Relaxed point defects in Bi10Mo3O24 (C2)

Each is one defect in a periodic cell, named by the atoms that it adds and removes. Nearby atoms may have rearranged, and its site needn't be the most stable one. Unless it was free, the lattice is the bulk crystal's, which may come from another functional.

Br in place of one O atom (Bi20BrMo6O47, charge +1), loosely relaxed in r2SCAN:
74
Lattice="-0.8753 5.6584 8.6854 -0.8753 -5.6584 8.6854 11.8669 2.8292 -0.0284" pbc="T T T"
O 2.454 0.812 0.682
O 9.952 2.134 1.953
O 5.087 1.413 2.738
Bi 0.609 -0.034 2.858
O 7.458 0.403 3.076
O 2.259 -1.445 3.576
O 2.186 1.41 3.696
Bi 6.965 2.429 3.873
O -0.363 -1.53 4.322
O -0.405 1.225 4.353
Bi 4.148 -0.45 4.597
O 8.827 1.465 4.963
Bi 1.34 -2.869 5.075
O 8.92 4.348 5.115
Bi 1.328 2.874 5.202
O 3.605 -2.4 5.526
O 6.082 1.548 5.643
O 3.638 3.409 5.639
O 6.097 4.462 5.606
O 6.009 -1.339 5.757
Bi 10.405 2.879 5.836
Bi 7.662 -0.07 6.422
Bi 7.737 5.669 6.442
O 1.018 -0.662 6.745
Bi 4.991 -2.875 7.005
Bi 5.22 3.05 6.955
O -0.471 -3.794 7.309
O -0.466 1.935 7.282
Br 3.618 0.763 7.475
O 8.591 -2.007 7.94
O 8.446 3.501 7.906
Mo 2.243 5.492 8.035
O 9.51 0.962 8.069
O 9.64 6.8 8.14
Mo 1.613 -0.704 8.388
Mo 10.797 -0.072 8.644
O 2.952 -1.794 8.724
O 3.238 4.151 8.653
Mo 10.977 5.74 8.665
O 6.951 6.96 8.703
O 6.86 1.218 8.795
O 0.496 3.891 9.199
Mo 8.023 -3.052 9.281
O 0.288 -1.78 9.282
Mo 7.918 2.556 9.311
O 1.404 0.657 9.489
O 10.349 -1.018 10.033
O 6.835 -2.012 10.111
O 10.497 4.773 10.06
O 6.789 3.63 10.182
Bi 5.257 5.508 10.247
Bi 5.224 -0.168 10.275
O 9.105 2.106 10.558
Bi 2.468 2.72 10.771
Bi 2.477 -3.044 10.949
O 4.164 1.429 11.402
Bi -0.32 -0.003 11.543
O 4.134 4.169 11.574
O 4.074 -1.479 11.653
O 6.573 0.443 11.748
Bi 8.857 0.009 12.208
O 1.262 1.48 12.193
Bi 8.862 5.673 12.186
O 1.32 -1.401 12.348
Bi 5.989 2.427 12.579
O -1.307 -1.541 13.067
O -1.278 1.215 13.064
Bi 3.224 -0.346 13.289
O 7.907 1.458 13.681
O 8.04 4.339 13.794
O 5.172 1.469 14.367
Bi 9.524 2.831 14.547
O 0.285 -0.587 15.376
O 2.607 0.877 15.97

Br in place of one O atom (Bi20BrMo6O47, charge -1, atomic moments summing to 1.8 μB), loosely relaxed in r2SCAN:
74
Lattice="-0.8753 5.6584 8.6854 -0.8753 -5.6584 8.6854 11.8669 2.8292 -0.0284" pbc="T T T"
O 2.495 0.798 0.678
O 9.89 2.16 1.977
O 5.107 1.48 2.638
Bi 0.62 -0.001 2.858
O 7.424 0.38 3.088
O 2.16 1.447 3.624
O 2.196 -1.414 3.652
Bi 6.966 2.417 3.857
O -0.429 -1.533 4.318
O -0.391 1.203 4.381
Bi 4.103 -0.467 4.602
O 8.806 1.436 4.979
O 8.945 4.372 5.142
Bi 1.272 -2.778 5.187
Bi 1.329 2.861 5.158
O 3.57 -2.381 5.571
O 6.067 1.562 5.626
O 6.117 4.463 5.59
O 3.645 3.459 5.654
O 5.948 -1.295 5.857
Bi 10.48 2.819 5.883
Bi 7.662 -0.056 6.446
Bi 7.742 5.677 6.422
O 0.833 -0.819 6.739
Bi 5.238 3.065 6.951
Bi 4.937 -2.863 7.071
O -0.512 -3.8 7.298
O -0.442 1.926 7.302
Br 3.428 0.893 7.406
O 8.458 3.542 7.941
O 8.605 -1.984 7.965
Mo 2.236 5.458 8.026
O 9.487 1.009 8.121
O 9.654 6.806 8.154
Mo 1.709 -0.694 8.389
O 3.236 4.124 8.64
O 3.112 -1.906 8.705
Mo 10.804 -0.057 8.664
O 6.839 1.219 8.726
Mo 10.989 5.745 8.668
O 6.952 6.973 8.705
O 0.506 3.901 9.2
Mo 7.993 -3.025 9.287
O 0.292 -1.837 9.266
Mo 7.923 2.529 9.295
O 1.43 0.615 9.744
O 6.781 -1.981 10.074
O 10.387 -0.982 10.104
O 10.516 4.798 10.081
Bi 5.167 -0.15 10.228
O 6.766 3.587 10.16
Bi 5.216 5.478 10.258
O 9.07 2.108 10.582
Bi 2.494 -2.961 10.832
Bi 2.368 2.584 10.75
O 4.128 1.427 11.389
Bi -0.229 0.041 11.478
O 4.087 -1.452 11.643
O 4.121 4.181 11.594
O 6.548 0.463 11.688
Bi 8.877 -0.012 12.219
Bi 8.851 5.643 12.209
O 1.248 1.5 12.289
O 1.325 -1.353 12.368
Bi 5.98 2.411 12.576
O -1.309 1.231 13.054
O 10.542 1.235 13.066
Bi 3.218 -0.317 13.283
O 7.879 1.465 13.659
O 8.006 4.326 13.808
O 5.157 1.485 14.357
Bi 9.55 2.846 14.521
O 0.236 -0.616 15.397
O 2.588 0.824 15.915

Br in place of one O atom (Bi20BrMo6O47, atomic moments summing to 0.9 μB), loosely relaxed in r2SCAN:
74
Lattice="-0.8753 5.6584 8.6854 -0.8753 -5.6584 8.6854 11.8669 2.8292 -0.0284" pbc="T T T"
O 2.464 0.792 0.687
O 9.941 2.138 1.951
O 5.101 1.453 2.649
Bi 0.621 -0.01 2.85
O 7.445 0.397 3.074
O 2.242 -1.442 3.588
O 2.171 1.419 3.658
Bi 6.963 2.427 3.851
O -0.387 -1.539 4.318
O -0.408 1.213 4.363
Bi 4.125 -0.453 4.586
O 8.818 1.464 4.961
Bi 1.318 -2.834 5.125
O 8.937 4.357 5.14
Bi 1.336 2.851 5.176
O 3.597 -2.391 5.522
O 6.075 1.563 5.623
O 6.101 4.466 5.603
O 3.635 3.428 5.652
O 5.987 -1.32 5.79
Bi 10.43 2.851 5.85
Bi 7.664 -0.059 6.432
Bi 7.736 5.679 6.44
O 1.011 -0.767 6.703
Bi 4.945 -2.845 7.04
Bi 5.224 3.055 6.951
O -0.474 -3.775 7.293
O -0.432 1.897 7.311
Br 3.621 0.768 7.451
O 8.623 -1.994 7.945
O 8.448 3.521 7.919
Mo 2.239 5.481 8.029
O 9.479 0.971 8.079
O 9.655 6.786 8.133
Mo 1.663 -0.659 8.357
Mo 10.802 -0.054 8.648
O 3.238 4.141 8.641
O 3.007 -1.895 8.71
Mo 10.982 5.72 8.671
O 6.956 6.982 8.705
O 6.847 1.222 8.773
O 0.26 -1.77 9.242
O 0.497 3.865 9.222
Mo 8.024 -3.031 9.281
Mo 7.926 2.542 9.304
O 1.498 0.596 9.635
O 6.841 -1.979 10.096
O 10.381 -0.984 10.076
O 10.489 4.761 10.066
O 6.795 3.611 10.183
Bi 5.25 5.495 10.237
Bi 5.198 -0.155 10.268
O 9.098 2.095 10.564
Bi 2.427 2.668 10.774
Bi 2.49 -2.981 10.852
O 4.152 1.431 11.417
Bi -0.285 -0.001 11.521
O 4.129 4.18 11.571
O 4.075 -1.466 11.653
O 6.561 0.45 11.742
Bi 8.865 0.001 12.212
O 1.258 1.483 12.232
Bi 8.864 5.661 12.192
O 1.321 -1.377 12.369
Bi 5.981 2.421 12.597
O -1.304 -1.563 13.067
O -1.29 1.211 13.054
Bi 3.214 -0.328 13.288
O 7.903 1.466 13.681
O 8.039 4.346 13.808
O 5.163 1.483 14.381
Bi 9.541 2.843 14.547
O 0.253 -0.607 15.398
O 2.587 0.865 15.94

Br in place of one O atom (Bi20BrMo6O47, charge +1), loosely relaxed in HSE06:
74
Lattice="-0.8753 5.6584 8.6854 -0.8753 -5.6584 8.6854 11.8669 2.8292 -0.0284" pbc="T T T"
O 2.493 0.796 0.68
O 9.935 2.128 1.921
O 5.093 1.41 2.729
Bi 0.608 -0.026 2.868
O 7.455 0.401 3.079
O 2.258 -1.438 3.582
O 2.172 1.43 3.684
Bi 6.956 2.403 3.864
O -0.36 -1.513 4.314
O -0.414 1.23 4.347
Bi 4.155 -0.472 4.619
O 8.828 1.476 4.957
Bi 1.338 -2.854 5.057
O 8.931 4.377 5.125
Bi 1.331 2.891 5.185
O 3.6 -2.39 5.541
O 6.094 1.547 5.634
O 3.644 3.404 5.641
O 6.088 4.461 5.626
O 6.001 -1.331 5.771
Bi 10.397 2.903 5.824
Bi 7.668 -0.082 6.418
Bi 7.733 5.671 6.437
O 1.014 -0.681 6.792
Bi 5.226 3.026 6.944
Bi 4.994 -2.888 6.993
O -0.46 -3.794 7.332
O -0.461 1.932 7.3
Br 3.623 0.738 7.461
O 8.56 -2.022 7.939
O 8.422 3.495 7.919
O 9.537 0.947 8.049
Mo 2.266 5.493 8.036
O 9.653 6.785 8.122
Mo 1.615 -0.71 8.417
Mo 10.811 -0.061 8.638
O 2.945 -1.791 8.721
O 3.239 4.161 8.657
Mo 10.97 5.734 8.664
O 6.947 6.977 8.701
O 6.87 1.237 8.795
O 0.473 3.864 9.22
Mo 8.004 -3.048 9.275
O 0.293 -1.774 9.28
Mo 7.909 2.562 9.315
O 1.424 0.647 9.49
O 10.356 -0.997 10.008
O 10.48 4.77 10.037
O 6.836 -2.014 10.102
O 6.794 3.622 10.19
Bi 5.214 -0.169 10.284
Bi 5.253 5.485 10.268
O 9.093 2.098 10.536
Bi 2.465 2.723 10.775
Bi 2.485 -3.064 10.953
O 4.168 1.435 11.395
Bi -0.316 0.009 11.55
O 4.072 -1.475 11.648
O 4.129 4.169 11.591
O 6.564 0.438 11.746
Bi 8.854 0.029 12.217
O 1.251 1.5 12.184
Bi 8.861 5.697 12.197
O 1.318 -1.394 12.353
Bi 5.974 2.399 12.565
O -1.307 -1.526 13.063
O -1.279 1.219 13.059
Bi 3.231 -0.377 13.293
O 7.905 1.458 13.681
O 8.054 4.362 13.8
O 5.173 1.477 14.354
Bi 9.52 2.845 14.532
O 0.306 -0.598 15.405
O 2.616 0.863 15.969

Br in place of one O atom (Bi20BrMo6O47, atomic moments summing to 0.9 μB), loosely relaxed in HSE06:
74
Lattice="-0.8753 5.6584 8.6854 -0.8753 -5.6584 8.6854 11.8669 2.8292 -0.0284" pbc="T T T"
O 2.521 0.782 0.683
O 9.912 2.13 1.907
O 5.116 1.463 2.617
Bi 0.623 0 2.862
O 7.437 0.39 3.081
O 2.229 -1.425 3.605
O 2.144 1.442 3.647
Bi 6.954 2.394 3.837
O -0.39 -1.521 4.311
O -0.424 1.216 4.351
Bi 4.127 -0.476 4.603
O 8.817 1.477 4.949
Bi 1.308 -2.809 5.109
Bi 1.337 2.87 5.149
O 8.955 4.395 5.156
O 3.586 -2.376 5.542
O 6.08 1.56 5.61
O 3.645 3.42 5.648
O 6.095 4.474 5.62
O 5.97 -1.303 5.809
Bi 10.421 2.875 5.834
Bi 7.665 -0.071 6.424
Bi 7.732 5.694 6.435
O 1.011 -0.793 6.757
Bi 5.238 3.041 6.93
Bi 4.943 -2.858 7.032
O -0.458 -3.783 7.332
O -0.415 1.874 7.34
Br 3.617 0.756 7.446
O 8.557 -2.034 7.924
O 8.428 3.509 7.939
Mo 2.271 5.484 8.026
O 9.53 0.959 8.058
O 9.669 6.75 8.099
Mo 1.691 -0.66 8.377
Mo 10.837 -0.033 8.648
O 3.243 4.148 8.635
O 3.027 -1.892 8.747
Mo 10.977 5.705 8.668
O 6.935 6.986 8.7
O 6.86 1.237 8.776
O 0.474 3.835 9.242
Mo 7.984 -3.033 9.27
O 0.296 -1.775 9.273
Mo 7.916 2.547 9.314
O 1.549 0.574 9.671
O 10.381 -0.974 10.025
O 10.472 4.755 10.045
O 6.821 -1.986 10.084
O 6.804 3.601 10.2
Bi 5.186 -0.158 10.279
Bi 5.246 5.472 10.259
O 9.091 2.078 10.54
Bi 2.503 -2.989 10.841
Bi 2.414 2.653 10.77
O 4.152 1.441 11.404
Bi -0.275 0.018 11.528
O 4.071 -1.458 11.649
O 4.123 4.183 11.587
O 6.545 0.446 11.743
Bi 8.861 0.025 12.226
O 1.242 1.514 12.224
Bi 8.863 5.685 12.201
O 1.311 -1.349 12.388
Bi 5.96 2.395 12.577
O -1.315 -1.553 13.069
O -1.295 1.219 13.05
Bi 3.218 -0.363 13.295
O 7.897 1.47 13.678
O 8.048 4.368 13.809
O 5.163 1.498 14.37
Bi 9.537 2.857 14.527
O 0.277 -0.608 15.43
O 2.608 0.851 15.931

Br in place of one O atom (Bi20BrMo6O47, charge -1, atomic moments summing to 1.8 μB), loosely relaxed in HSE06:
74
Lattice="-0.8753 5.6584 8.6854 -0.8753 -5.6584 8.6854 11.8669 2.8292 -0.0284" pbc="T T T"
O 2.548 0.793 0.677
O 9.862 2.133 1.918
O 5.118 1.49 2.602
Bi 0.641 0.017 2.876
O 7.427 0.383 3.078
O 2.128 1.493 3.608
O 2.17 -1.339 3.716
Bi 6.986 2.378 3.848
O 11.428 1.312 4.3
O -0.389 1.206 4.386
Bi 4.113 -0.466 4.614
O 8.802 1.443 4.966
Bi 1.331 2.88 5.144
Bi 1.274 -2.719 5.203
O 8.972 4.414 5.168
O 3.563 -2.343 5.59
O 6.084 1.561 5.617
O 3.671 3.443 5.633
O 6.112 4.475 5.616
O 5.942 -1.274 5.885
Bi 10.495 2.829 5.876
Bi 7.674 -0.076 6.445
Bi 7.743 5.701 6.417
O 0.816 -0.892 6.768
Bi 5.252 3.047 6.925
Bi 4.945 -2.862 7.049
O -0.415 1.869 7.34
O -0.459 -3.809 7.353
Br 3.424 0.889 7.392
O 8.5 -2.069 7.917
O 8.429 3.54 7.975
Mo 2.27 5.478 8.017
O 9.569 0.988 8.062
O 9.661 6.736 8.116
Mo 1.715 -0.67 8.401
O 3.237 4.139 8.616
O 3.084 -1.883 8.722
Mo 10.862 -0.026 8.665
O 6.867 1.225 8.741
Mo 10.979 5.702 8.667
O 6.92 6.941 8.709
O 0.47 3.846 9.226
Mo 7.94 -3.054 9.272
Mo 7.901 2.544 9.316
O 0.32 -1.825 9.368
O 1.464 0.638 9.764
O 10.339 -0.979 10.013
O 6.751 -2.014 10.068
O 10.492 4.764 10.061
Bi 5.178 -0.163 10.227
O 6.757 3.574 10.194
Bi 5.205 5.462 10.281
O 9.063 2.089 10.547
Bi 2.359 2.534 10.711
Bi 2.514 -2.955 10.81
O 4.134 1.434 11.335
Bi -0.211 0.073 11.483
O 4.074 -1.434 11.628
O 4.146 4.194 11.639
O 6.526 0.45 11.701
Bi 8.874 0.008 12.245
Bi 8.858 5.655 12.221
O 1.231 1.554 12.257
O 1.311 -1.307 12.404
Bi 5.958 2.393 12.551
O 10.54 4.063 13.026
O 10.523 1.227 13.099
Bi 3.226 -0.346 13.285
O 7.877 1.482 13.645
O 8.007 4.342 13.804
O 5.146 1.504 14.342
Bi 9.547 2.853 14.505
O 0.26 -0.611 15.434
O 2.606 0.829 15.898
